Relaxed crystal structures

Cs2CuO2 (P42/mbc), relaxed in r2SCAN:
{"group": "P4_2/mbc", "cell": {"a": 8.849, "c": 5.939}, "sites": [["Cs", "8h", 0.3589, 0.6672, 0], ["Cu", "4c", 0, 0.5, 0], ["O", "8g", 0.1034, 0.6034, 0.25]]}

RaCuO2 (Cmcm), relaxed in r2SCAN:
{"group": "Cmcm", "cell": {"a": 5.989, "b": 9.612, "c": 4.798}, "sites": [["Ra", "4c", 0, 0.3477, 0.25], ["Cu", "4a", 0, 0, 0], ["O", "8g", 0.2206, 0.0853, 0.25]]}
